Relaxed surfaces of WSi2O7 (P42212)

Miller indices refer to the conventional cell with roughly a = 8.6 Å, c = 8.2 Å. A slab's termination, or an adsorbate's site, needn't be the most stable one. Unless it was free, the lattice is the bulk crystal's, which may come from another functional.

A (001) slab (56 O, 16 Si and 8 W atoms), relaxed in r2SCAN:
80
Lattice="8.573 0 0 0 8.573 0 0 0 31.0269" pbc="T T F"
O 4.287 0.002 7.295
O 4.286 4.288 8.124
W 4.286 0.001 8.973
O -0.001 0.001 9.214
O 0.578 2.563 9.159
O 7.994 6.013 9.158
O 2.526 0.682 9.255
O 4.928 1.826 9.267
Si 5.136 3.433 9.288
Si 3.436 5.142 9.288
O 3.643 6.75 9.266
O 6.046 7.894 9.256
O 6.758 3.724 9.354
O 1.814 4.851 9.354
Si 1.053 1.103 9.731
W -0.001 4.288 9.67
Si 7.519 7.472 9.731
O 4.286 4.288 10.457
O 1.001 1.213 11.336
O 7.573 7.36 11.336
O 4.286 0 11.364
O 0 4.288 11.373
Si 1.06 1.107 12.937
Si 7.513 7.467 12.936
W 4.286 0.001 13.08
O 4.986 1.742 13.333
O 3.587 6.833 13.335
O 2.55 0.698 13.404
O 6.854 3.612 13.397
O 1.719 4.963 13.396
O 6.023 7.877 13.403
O 0 0.001 13.451
O 4.287 4.288 13.458
O 0.683 2.545 13.571
O 7.89 6.03 13.571
W 0 4.287 13.826
Si 5.377 3.196 13.915
Si 3.196 5.378 13.915
O 4.287 0.001 15.481
O 5.44 3.132 15.513
O 0.001 4.287 15.546
O 3.132 5.44 15.514
Si 5.378 3.196 17.112
Si 3.196 5.377 17.112
W 4.287 0 17.201
O 2.545 0.683 17.456
O 6.03 7.89 17.455
O 0.001 0 17.576
O 4.963 1.719 17.631
O 0.698 2.55 17.623
O 4.288 4.287 17.569
O 7.877 6.023 17.624
O 3.612 6.854 17.63
O 6.833 3.587 17.692
O 1.742 4.986 17.694
W 0.001 4.286 17.947
Si 1.107 1.06 18.09
Si 7.467 7.513 18.09
O 4.288 0 19.654
O 1.213 1.001 19.691
O 0 4.286 19.663
O 7.36 7.573 19.691
O 4.288 4.286 20.57
Si 1.103 1.053 21.295
Si 7.472 7.519 21.295
W 4.288 -0.001 21.357
O 4.851 1.814 21.673
Si 5.142 3.436 21.739
Si 3.433 5.136 21.739
O 3.724 6.758 21.673
O 0.001 -0.001 21.813
O 0.682 2.526 21.772
O 6.75 3.643 21.761
O 1.826 4.928 21.76
O 7.894 6.046 21.771
O 2.563 0.578 21.868
O 6.013 7.994 21.869
W 0.001 4.286 22.054
O 4.288 4.286 22.903
O 0.002 4.287 23.732

A (101) slab (56 O, 16 Si and 8 W atoms), relaxed in r2SCAN with the first 26 atoms held:
80
Lattice="8.573 0 0 0 11.821 0 0 0 26.5518" pbc="T T F"
O 6.847 4.434 11.367
O 6.03 10.378 11.392
W 0 3.679 11.573
O 4.287 3.987 11.897
O 0 9.898 11.897
W 4.287 10.022 12.028
Si 3.215 2.821 12.222
Si 1.07 8.73 12.223
O 1.726 3.435 12.315
O 2.543 9.368 12.35
O 7.877 2.565 12.93
O 4.975 8.515 12.948
O 0 5.293 13.273
O 4.287 11.21 13.279
O 3.591 2.118 13.622
O 0.688 7.989 13.604
O 6.013 1.247 14.236
O 6.83 7.135 14.202
Si 7.501 1.862 14.329
Si 5.357 7.773 14.328
W 0 6.481 14.524
O 0 0.695 14.655
O 4.287 6.606 14.655
W 4.287 1.003 14.979
O 2.56 0.249 15.184
O 1.743 6.126 15.16
O 0.084 11.286 7.239
O 0.766 2.099 7.48
O 3.695 7.925 7.621
O 6.799 1.441 7.996
W 0.108 0.768 8.335
O 6.137 7.388 8.301
O 0.183 6.963 8.715
O 4.265 0.885 8.789
Si 7.49 7.886 8.844
Si 5.574 1.752 8.863
W 4.279 7.259 9.077
O 1.692 0.347 9.321
O 2.672 6.325 9.443
O 7.592 9.236 9.593
O 5.438 3.061 9.694
Si 3.114 0.571 9.941
O 5.082 5.636 9.869
Si 1.184 6.492 9.953
O 7.719 11.816 10.04
O 8.566 2.546 10.3
O 4.301 8.51 10.292
O 0.659 5.117 10.536
O 3.595 11.03 10.622
Si 5.375 4.337 10.735
Si 7.517 10.424 10.762
O 3.225 1.754 11.017
O 1.041 7.659 11.032
O 7.512 2.928 15.535
O 5.327 8.845 15.52
Si 1.088 0.345 15.817
Si 3.231 6.08 15.79
O 7.881 5.474 15.93
O 4.945 11.386 16.016
O 4.279 2.137 16.252
O 0.014 7.994 16.26
O 3.433 4.688 16.512
Si 7.401 4.112 16.611
Si 5.471 10.012 16.599
O 0.796 10.867 16.683
O 1.151 1.621 16.858
O 3.305 7.267 16.959
O 6.959 10.178 17.109
O 5.979 4.336 17.231
W 8.565 9.244 17.475
Si 1.288 2.931 17.689
Si 3.203 8.618 17.708
O 8.551 3.797 17.763
O 4.47 9.54 17.837
W 4.395 3.914 18.217
O 1.851 9.116 18.251
O 2.513 3.241 18.555
O 7.982 8.579 18.931
O 5.052 2.584 19.072
O 4.371 5.217 19.313

A (221) slab (112 O, 32 Si and 16 W atoms), relaxed in r2SCAN with the first 66 atoms held:
160
Lattice="12.1241 0 0 6.062 17.3696 0 0 0 26.186" pbc="T T F"
O 12.124 1.614 11.009
Si 4.548 1.895 11.115
Si 7.576 1.896 11.113
Si 12.123 6.238 11.115
W 9.093 10.468 11.072
Si 6.063 14.923 11.113
O 3.765 5.817 11.162
O 8.353 5.849 11.193
O 6.062 16.433 11.646
O 4.576 3.396 11.673
O 7.549 3.396 11.673
O 12.124 7.728 11.7
O 10.818 10.006 11.69
O 13.447 9.971 11.67
O 9.093 12.085 11.674
O 15.155 12.076 11.671
O 7.385 14.19 11.675
O 16.88 14.155 11.655
Si 12.123 0.554 12.23
O 8.353 0.942 12.153
O 3.765 0.974 12.183
Si 4.548 4.896 12.231
Si 7.576 4.895 12.232
Si 12.125 9.238 12.232
O 12.124 5.177 12.336
W 15.155 13.693 12.273
O 6.062 5.427 12.429
O 3.771 9.481 12.545
O 8.359 9.525 12.543
W 9.093 14.282 12.492
O 13.43 13.638 13.043
O 10.801 0.74 13.135
O 1.306 0.78 13.143
O 10.801 13.678 13.051
O 9.093 15.898 13.095
O 15.155 15.89 13.091
O 3.771 4.937 13.641
O 8.359 4.894 13.643
W 9.093 0.137 13.694
O 6.062 8.991 13.757
O 12.124 9.241 13.85
W 3.031 0.725 13.913
Si 12.125 5.18 13.954
Si 4.548 9.522 13.955
Si 7.576 9.523 13.954
O 15.889 13.444 14.003
O 8.353 13.476 14.033
Si 12.123 13.865 13.956
O 7.385 0.228 14.511
O 4.756 0.264 14.531
O 3.031 2.342 14.515
O 9.093 2.333 14.512
O 10.818 4.412 14.496
O 13.447 4.448 14.516
O 12.124 6.69 14.486
O 4.576 11.023 14.513
O 7.549 11.023 14.513
O 12.124 15.355 14.54
O 3.765 8.601 15.024
O 8.353 8.569 14.993
W 9.093 3.95 15.114
Si 12.123 8.181 15.071
Si 4.548 12.523 15.071
Si 7.576 12.522 15.073
Si 12.125 16.865 15.073
O 12.124 12.804 15.177
O 3.39 2.471 6.866
O 8.887 2.648 6.898
O 17.042 15.66 6.996
O 14.364 6.99 7.945
O 9.725 7.006 7.997
O 12.213 11.803 8.307
W 2.809 2.743 8.423
W 9.198 3.025 8.521
O 5.971 9.198 8.457
O 5.911 11.961 8.482
O 14.176 13.583 8.468
O 10.497 13.824 8.535
Si 16.891 15.975 8.495
O 1.178 1.946 8.643
Si 13.729 12.115 8.687
Si 10.738 12.311 8.733
O 2.935 4.509 8.763
O 8.765 4.677 8.806
O 4.719 6.807 8.771
Si 6.016 7.667 8.754
O 11.214 0.195 8.935
O 15.216 15.972 8.94
O 10.976 2.822 8.976
O 7.312 6.907 9.028
O 10.059 16.582 8.992
Si 6.07 10.676 9.279
O 14.496 10.927 9.293
O 9.89 11.161 9.303
Si 11.889 1.528 9.407
W 2.911 6.416 9.398
Si 14.009 15.025 9.354
O 12.422 15.316 9.411
O 5.711 15.087 9.541
Si 10.722 15.291 9.468
O 3.893 1.945 9.624
O 8.259 1.874 9.632
W 9.207 6.799 9.61
O 10.835 6.022 10.206
O 13.438 6.036 10.238
O 2.944 8.33 10.198
O 9.297 8.472 10.219
O 7.435 10.467 10.214
O 4.774 10.361 10.335
O 6.06 1.368 10.933
W 15.213 9.952 10.917
O 14.348 14.527 10.851
O 10.029 14.664 10.873
W 3.089 4.467 15.269
O 6.06 13.051 15.253
O 16.091 17.124 15.313
O 8.286 17.261 15.335
O 4.774 4.058 15.851
O 13.438 8.382 15.948
O 7.435 3.951 15.972
O 9.297 5.947 15.967
O 2.944 6.088 15.988
O 10.835 8.396 15.98
W 9.207 7.619 16.576
O 8.259 12.544 16.554
O 16.017 12.473 16.562
O 11.773 16.701 16.645
Si 16.784 16.497 16.718
W 2.911 8.002 16.788
Si 11.889 12.89 16.779
O 6.36 16.472 16.775
Si 7.947 16.763 16.832
O 9.89 3.257 16.883
O 2.372 3.491 16.893
Si 6.07 3.742 16.907
O 7.312 7.511 17.158
O 10.976 11.596 17.21
O 16.121 15.206 17.194
O 9.154 15.816 17.246
O 11.214 14.224 17.251
Si 6.016 6.751 17.432
O 4.719 7.611 17.416
O 8.765 9.742 17.38
O 15.059 9.909 17.423
Si 10.738 2.107 17.453
Si 1.605 2.303 17.499
O 13.303 12.472 17.543
O 10.497 0.594 17.651
O 2.052 0.836 17.718
O 5.911 2.457 17.704
O 5.971 5.22 17.729
W 9.198 11.393 17.665
Si 10.829 15.813 17.691
W 14.933 11.676 17.763
O 12.213 2.615 17.879
O 9.725 7.413 18.189
O 14.364 7.428 18.241
O 10.98 16.128 19.19
O 8.887 11.771 19.288
O 15.514 11.947 19.32

A (310) slab (112 O, 32 Si and 16 W atoms), relaxed in r2SCAN with the first 58 atoms held:
160
Lattice="8.1387 0 0 0 27.1102 0 0 0 25.5841" pbc="T T F"
O 1.978 23.899 11.329
O 6.201 23.881 11.328
Si 2.469 2.033 11.435
O 4.069 2.046 11.411
Si 5.67 2.035 11.436
W 1.721 12.2 11.437
O 4.065 12.2 11.437
W 5.79 12.2 11.437
O 8.134 12.2 11.437
Si 2.469 22.366 11.438
Si 5.67 22.365 11.437
O 0.005 25.755 11.437
W 2.349 25.755 11.437
O 4.074 25.755 11.437
W 6.418 25.755 11.437
O 1.978 0.5 11.544
O 6.201 0.518 11.546
O 4.069 22.353 11.462
O 0 6.803 12.127
Si 1.601 6.778 12.116
Si 6.538 6.779 12.114
O 2.132 17.731 12.274
O 6.047 17.729 12.292
O 2.091 10.78 12.636
O 6.007 10.766 12.648
O 1.938 2.855 12.714
O 6.161 2.867 12.727
O 2.168 8.133 12.792
O 5.971 8.133 12.792
O 1.901 21.688 12.792
O 6.237 21.688 12.792
O 2.091 5.487 12.948
O 6.007 5.5 12.936
O 1.938 13.411 12.87
O 6.161 13.399 12.857
O 2.132 25.646 13.31
O 6.047 25.647 13.292
O 0 9.463 13.457
Si 1.601 9.488 13.468
Si 6.538 9.487 13.47
O 6.201 15.748 14.039
O 1.978 15.766 14.04
W 1.721 4.067 14.148
O 4.065 4.067 14.148
W 5.79 4.067 14.148
O 8.134 4.067 14.148
Si 2.469 14.233 14.149
Si 5.67 14.231 14.148
O 0.005 17.622 14.148
W 2.349 17.622 14.148
O 4.074 17.622 14.148
W 6.418 17.622 14.148
Si 2.469 21.01 14.146
O 4.069 21.023 14.122
Si 5.67 21.012 14.147
O 4.069 14.22 14.173
O 1.978 19.477 14.255
O 6.201 19.495 14.257
O 2.769 26.417 7.025
O 1.938 20.32 7.431
O 5.975 20.294 7.43
O 6.747 10.452 7.489
O 2.365 14.864 7.855
O 5.835 14.897 7.874
O 0.164 26.953 7.933
O 6.298 1.634 8.015
O 1.942 1.606 8.123
Si 1.865 27.002 8.114
O 6.2 4.577 8.228
O 1.996 4.562 8.268
Si 6.894 0.209 8.47
O 4.107 3.046 8.501
O 2.099 8.292 8.54
O 4.154 9.958 8.478
O 6.048 8.21 8.641
Si 5.847 10.049 8.649
Si 2.498 2.988 8.693
Si 5.7 3.073 8.663
O 4.023 6.33 8.651
O 0.03 6.435 8.816
W 2.252 6.357 8.794
W 6.368 6.459 8.811
Si 2.715 9.704 9.019
W 1.683 20.083 9.083
W 5.747 20.094 9.091
O 0.029 14.73 9.231
Si 1.648 14.757 9.227
O 8.076 19.95 9.23
Si 6.546 14.75 9.253
O 4.005 20.22 9.299
O 6.204 26.288 9.44
O 2.051 26.178 9.588
O 2.174 18.385 9.722
O 5.955 18.35 9.719
O 1.975 10.623 10.028
O 5.989 10.68 10.145
O 2.052 13.343 10.087
O 6.122 13.366 10.099
O 1.89 21.622 10.143
O 6.227 21.6 10.136
O 6.228 2.869 10.176
O 1.99 2.978 10.222
O 2.082 15.833 10.411
O 6.105 15.829 10.424
O 2.183 6.542 10.609
O 6.009 6.452 10.611
Si 1.595 17.304 10.777
Si 6.553 17.308 10.798
O 0.01 17.439 10.846
O 0.006 25.924 14.739
Si 1.601 26.054 14.794
Si 6.56 26.08 14.801
O 2.183 9.82 14.944
O 5.951 9.708 14.989
O 6.12 0.461 15.147
O 2.081 0.405 15.188
O 6.153 13.283 15.356
O 1.91 13.409 15.413
O 1.879 21.732 15.447
O 6.218 21.798 15.44
O 2.069 2.884 15.475
O 6.135 2.938 15.498
O 1.99 5.565 15.46
O 5.978 5.661 15.539
O 2.16 24.972 15.865
O 5.93 25.042 15.858
O 6.194 17.185 15.997
O 2.092 17.105 16.14
Si 1.658 1.505 16.344
Si 6.557 1.524 16.342
O 3.992 23.152 16.288
O 0.034 1.54 16.363
O 8.059 23.426 16.351
W 1.666 23.282 16.501
W 5.732 23.291 16.492
Si 5.302 6.596 16.578
W 2.244 9.828 16.772
O 8.044 9.836 16.798
W 6.264 9.893 16.787
O 2.021 8.07 16.946
O 4.029 9.932 16.905
Si 2.45 13.206 16.923
Si 5.651 13.28 16.887
Si 2.173 6.2 16.951
O 3.864 6.343 17.12
O 5.983 7.974 17.057
O 4.044 13.23 17.078
Si 1.34 16.086 17.079
O 6.113 11.691 17.303
O 1.932 11.705 17.356
O 6.24 14.651 17.458
Si 6.353 16.368 17.471
O 1.901 14.659 17.565
O 8.06 16.431 17.598
O 2.363 1.372 17.727
O 5.818 1.41 17.703
O 1.295 5.808 18.129
O 1.919 23.049 18.154
O 5.965 23.091 18.152
O 5.481 16.962 18.58

A (310) slab (112 O, 32 Si and 16 W atoms), relaxed in r2SCAN with the first 58 atoms held:
160
Lattice="8.1387 0 0 0 27.1102 0 0 0 25.5841" pbc="T T F"
O 1.978 23.899 11.329
O 6.201 23.881 11.328
Si 2.469 2.033 11.435
O 4.069 2.046 11.411
Si 5.67 2.035 11.436
W 1.721 12.2 11.437
O 4.065 12.2 11.437
W 5.79 12.2 11.437
O 8.134 12.2 11.437
Si 2.469 22.366 11.438
Si 5.67 22.365 11.437
O 0.005 25.755 11.437
W 2.349 25.755 11.437
O 4.074 25.755 11.437
W 6.418 25.755 11.437
O 1.978 0.5 11.544
O 6.201 0.518 11.546
O 4.069 22.353 11.462
O 0 6.803 12.127
Si 1.601 6.778 12.116
Si 6.538 6.779 12.114
O 2.132 17.731 12.274
O 6.047 17.729 12.292
O 2.091 10.78 12.636
O 6.007 10.766 12.648
O 1.938 2.855 12.714
O 6.161 2.867 12.727
O 2.168 8.133 12.792
O 5.971 8.133 12.792
O 1.901 21.688 12.792
O 6.237 21.688 12.792
O 2.091 5.487 12.948
O 6.007 5.5 12.936
O 1.938 13.411 12.87
O 6.161 13.399 12.857
O 2.132 25.646 13.31
O 6.047 25.647 13.292
O 0 9.463 13.457
Si 1.601 9.488 13.468
Si 6.538 9.487 13.47
O 6.201 15.748 14.039
O 1.978 15.766 14.04
W 1.721 4.067 14.148
O 4.065 4.067 14.148
W 5.79 4.067 14.148
O 8.134 4.067 14.148
Si 2.469 14.233 14.149
Si 5.67 14.231 14.148
O 0.005 17.622 14.148
W 2.349 17.622 14.148
O 4.074 17.622 14.148
W 6.418 17.622 14.148
Si 2.469 21.01 14.146
O 4.069 21.023 14.122
Si 5.67 21.012 14.147
O 4.069 14.22 14.173
O 1.978 19.477 14.255
O 6.201 19.495 14.257
O 2.766 26.396 7.023
O 1.94 20.326 7.426
O 5.975 20.298 7.425
O 6.73 10.456 7.477
O 2.37 14.852 7.858
O 5.825 14.897 7.879
O 0.168 26.953 7.932
O 6.306 1.638 8.017
O 1.96 1.592 8.122
Si 1.869 26.992 8.112
O 6.208 4.581 8.236
O 1.99 4.541 8.266
Si 6.899 0.21 8.47
O 4.113 3.047 8.508
O 4.153 9.956 8.499
O 4.008 6.347 8.59
O 6.065 8.209 8.64
O 2.092 8.297 8.598
Si 5.843 10.056 8.648
Si 2.502 2.979 8.692
Si 5.706 3.075 8.666
W 2.255 6.336 8.79
O 0.054 6.439 8.787
W 6.399 6.462 8.81
Si 2.717 9.701 9.048
W 1.682 20.09 9.078
W 5.746 20.099 9.086
O 0.028 14.731 9.232
Si 1.644 14.764 9.228
O 8.074 19.956 9.221
Si 6.546 14.753 9.255
O 4.004 20.228 9.292
O 6.207 26.291 9.44
O 2.053 26.175 9.588
O 2.174 18.395 9.722
O 5.952 18.357 9.718
O 1.983 10.647 10.041
O 5.999 10.686 10.143
O 2.05 13.357 10.103
O 6.119 13.37 10.101
O 1.888 21.626 10.142
O 6.227 21.603 10.135
O 6.232 2.87 10.18
O 1.987 2.969 10.22
O 2.08 15.846 10.404
O 6.106 15.837 10.421
O 6.016 6.442 10.603
O 2.175 6.521 10.611
Si 1.593 17.314 10.777
Si 6.552 17.316 10.796
O 0.008 17.454 10.842
O 0.005 25.939 14.739
Si 1.601 26.05 14.797
Si 6.557 26.085 14.801
O 2.066 9.644 15.046
O 5.959 9.693 14.972
O 2.098 0.387 15.225
O 6.105 0.462 15.15
O 6.15 13.34 15.395
O 1.878 21.728 15.449
O 6.217 21.798 15.441
O 2.056 2.869 15.459
O 6.141 2.951 15.504
O 2.075 5.478 15.474
O 5.945 5.706 15.54
O 1.931 13.485 15.467
O 2.155 24.96 15.862
O 5.933 25.042 15.857
O 6.194 17.238 15.997
O 2.053 17.233 16.126
O 0.026 1.53 16.347
Si 6.55 1.524 16.346
O 3.992 23.152 16.292
Si 1.649 1.5 16.358
O 8.056 23.421 16.356
Si 5.323 6.773 16.486
W 1.663 23.274 16.504
W 5.732 23.291 16.493
W 6.283 10.144 16.748
O 8.009 10.139 16.745
W 2.326 10.299 16.795
O 4.096 10.35 16.79
Si 5.692 13.439 16.942
Si 2.316 5.971 16.957
O 5.929 8.152 16.981
Si 2.489 13.49 16.984
O 3.863 6.518 17.056
O 4.075 13.532 17.131
Si 1.281 16.308 17.13
O 6.109 11.904 17.448
O 1.958 12.024 17.516
O 6.37 14.792 17.454
Si 6.334 16.495 17.5
O 1.855 14.886 17.594
O 5.805 1.437 17.703
O 2.347 1.469 17.747
O 8.036 16.7 17.702
O 2.042 9.115 17.954
O 1.308 6.162 18.063
O 1.918 23.041 18.158
O 5.965 23.091 18.153
O 5.365 17.036 18.552

A (301) slab (112 O, 32 Si and 16 W atoms), relaxed in r2SCAN with the first 64 atoms held:
160
Lattice="8.573 0 0 0 25.8775 0 0 0 25.5283" pbc="T T F"
O 4.287 8.305 10.786
O 0 21.243 10.786
W 4.287 21.414 10.846
O 7.885 3.821 11.041
O 3.235 5.911 11.06
O 4.982 16.792 11.071
O 1.051 18.85 11.06
Si 5.357 12.783 11.223
Si 7.501 25.721 11.224
O 1.726 8.004 11.41
O 0 10.094 11.414
O 6.83 12.157 11.401
O 2.543 20.979 11.431
O 4.287 23.042 11.418
O 6.013 25.132 11.422
Si 3.215 7.415 11.608
Si 1.07 20.353 11.609
O 7.522 1.348 11.772
O 3.598 3.438 11.791
O 5.338 14.286 11.772
O 0.696 16.344 11.761
W 0 11.722 11.986
O 4.287 11.893 12.046
O 0 24.831 12.046
W 4.287 25.253 12.194
Si 7.503 2.865 12.283
Si 5.358 15.803 12.285
O 7.877 7.51 12.354
O 4.975 20.492 12.352
O 1.743 11.696 12.715
O 2.56 24.676 12.721
O 4.287 1.004 12.766
O 6.03 3.241 12.814
O 0 13.934 12.763
O 6.847 16.14 12.807
O 3.591 7.428 13.174
Si 3.216 12.073 13.245
O 0.688 20.323 13.176
Si 1.072 25.012 13.244
W 0 15.562 13.334
O 0 3.045 13.482
W 4.287 3.215 13.542
O 4.287 15.984 13.482
O 7.885 11.5 13.738
O 1.051 0.651 13.756
O 3.235 13.59 13.756
O 4.982 24.471 13.767
Si 7.501 7.523 13.92
Si 5.357 20.462 13.919
O 2.543 2.78 14.127
O 4.287 4.843 14.114
O 6.013 6.933 14.118
O 1.726 15.683 14.107
O 0 17.773 14.111
O 6.83 19.836 14.098
Si 1.07 2.155 14.306
Si 3.215 15.094 14.304
O 7.522 9.027 14.469
O 3.598 11.117 14.487
O 5.338 21.966 14.469
O 0.696 24.023 14.458
O 0 6.633 14.742
W 0 19.401 14.682
O 4.287 19.572 14.742
O 4.75 13.436 6.806
O 0.268 0.027 6.877
O 0.659 4.698 7.847
O 3.58 17.841 7.823
O 1.772 10.873 7.97
O 4.103 24.912 8.075
W 4.234 13.819 8.377
W 0.776 0.128 8.475
O 3.978 9.023 8.486
O 2.445 0.989 8.618
O 7.781 22.607 8.56
O 0.128 2.129 8.712
O 6.796 4.436 8.677
O 2.481 13.309 8.73
O 4.488 15.497 8.688
O 1.64 24.374 8.745
O 5.25 6.708 8.821
O 6.056 17.729 8.76
O 7.752 19.841 8.829
Si 2.483 9.666 8.897
Si 3.989 0.435 8.975
Si 5.47 5.154 8.952
Si 7.452 18.334 8.999
Si 3.201 23.946 9.036
W 0.073 3.825 9.191
O 1.156 8.708 9.177
O 3.478 22.4 9.211
O 5.078 1.439 9.341
O 4.205 4.314 9.331
Si 1.832 11.909 9.274
Si 5.156 8.258 9.434
O -0.001 17.273 9.367
W 4.182 17.707 9.412
Si 7.558 21.426 9.498
O 5.131 12.761 9.602
O 7.959 25.686 9.666
O 6.733 8.584 9.797
O 8.486 6.424 9.981
O 4.083 19.382 9.97
O 1.712 3.907 10.114
O 2.74 10.787 10.097
O 2.559 16.912 10.072
O 5.969 21.312 10.079
O 0.656 12.389 10.279
O 3.534 25.2 10.34
Si 3.143 4.382 10.58
W 8.569 8.009 10.59
Si 1.129 17.344 10.575
W 4.282 6.928 14.939
Si 7.43 10.556 14.948
Si 5.415 23.471 14.954
O 4.943 2.548 15.25
O 7.821 15.616 15.189
O 7.026 4.151 15.431
O 5.998 11.031 15.414
O 1.682 19.503 15.449
O 4.2 8.513 15.547
O 6.845 23.903 15.456
O 8.37 21.433 15.558
O 2.447 6.354 15.731
O 0.845 2.176 15.926
O 3.673 15.129 15.862
Si 3.271 19.389 16.03
Si 0.869 6.679 16.094
W 8.469 23.109 16.116
O 8.491 10.623 16.197
O 0.792 13.499 16.187
O 4.286 23.543 16.161
Si 6.118 3.029 16.254
W 4.36 11.112 16.337
O 7.765 18.415 16.317
O 5.443 6.23 16.351
Si 7.488 16.869 16.492
Si 3.166 22.481 16.53
Si 6.77 5.272 16.631
Si 1.184 9.784 16.576
Si 8.276 14.502 16.554
O 0.963 8.23 16.707
O 3.465 20.974 16.699
O 6.767 1.628 16.798
O 4.415 12.809 16.817
O 5.927 16.441 16.783
O 1.769 23.086 16.769
O 0.202 25.318 16.84
O 2.509 10.502 16.851
O 6.731 13.949 16.91
O 8.264 5.915 17.043
O 3.494 18.208 16.968
W 5.063 14.81 17.053
W 8.52 1.119 17.151
O 8.39 15.903 17.453
O 6.058 4.064 17.558
O 4.946 10.24 17.681
O 7.867 22.975 17.705
O 0.464 1.501 18.723
O 4.555 14.911 18.651

A (101) slab (56 O, 16 Si and 8 W atoms), relaxed in r2SCAN with the first 30 atoms held:
80
Lattice="8.573 0 0 0 11.821 0 0 0 27.2368" pbc="T T F"
O 3.235 1.732 11.391
O 1.051 7.643 11.391
O 6.847 4.434 11.71
O 6.03 10.378 11.734
W 0 3.679 11.915
O 4.287 3.987 12.239
O 0 9.898 12.239
W 4.287 10.022 12.371
Si 3.215 2.821 12.565
Si 1.07 8.73 12.566
O 1.726 3.435 12.658
O 2.543 9.368 12.692
O 7.877 2.565 13.273
O 4.975 8.515 13.29
O 0 5.293 13.615
O 4.287 11.21 13.622
O 0.688 7.989 13.947
O 3.591 2.118 13.964
O 6.83 7.135 14.545
O 6.013 1.247 14.579
Si 7.501 1.862 14.672
Si 5.357 7.773 14.671
W 0 6.481 14.866
O 0 0.695 14.997
O 4.287 6.606 14.997
W 4.287 1.003 15.322
O 2.56 0.249 15.527
O 1.743 6.126 15.503
O 7.522 2.95 15.846
O 5.338 8.861 15.846
O 5.124 2.839 7.222
O 0.11 0.03 7.499
O 7.622 9.02 7.629
Si 5.409 2.242 8.588
O 5.646 7.343 8.569
Si 7.333 8.04 8.748
O 7.004 1.648 8.846
W 8.535 0.684 9.029
O 8.375 6.791 9.109
O 4.486 0.986 9.187
O 2.489 6.637 9.414
O 1.799 0.713 9.508
W 4.271 7.106 9.699
O 5.311 3.336 9.862
O 7.939 11.155 10.09
Si 3.293 0.663 10.193
Si 0.963 6.553 10.189
O 7.151 8.606 10.302
O 0.052 2.476 10.686
O 4.929 5.838 10.746
O 4.214 8.491 10.701
O 0.759 5.098 10.863
O 3.561 11.045 10.934
Si 5.379 4.267 11.108
Si 7.429 9.97 11.08
Si 1.092 0.416 16.129
Si 3.143 6.534 16.157
O 7.848 5.459 16.303
O 5.045 11.405 16.374
O 8.501 8.012 16.536
O 0.643 10.665 16.491
O 4.339 2.206 16.551
O 2.864 7.897 16.935
Si 7.579 4.02 17.044
Si 5.25 9.951 17.048
O 3.652 5.348 17.147
O 1.025 1.346 17.375
W 8.557 9.398 17.538
O 6.086 3.97 17.728
O 6.775 9.867 17.823
O 0.199 3.696 18.05
O 4.088 9.713 18.128
W 4.249 3.999 18.208
O 2.717 3.034 18.391
Si 3.046 8.463 18.489
Si 1.122 2.441 18.649
O 1.359 9.16 18.668
O 3.335 7.483 19.608
O 4.396 4.652 19.738
O 0.837 1.844 20.014
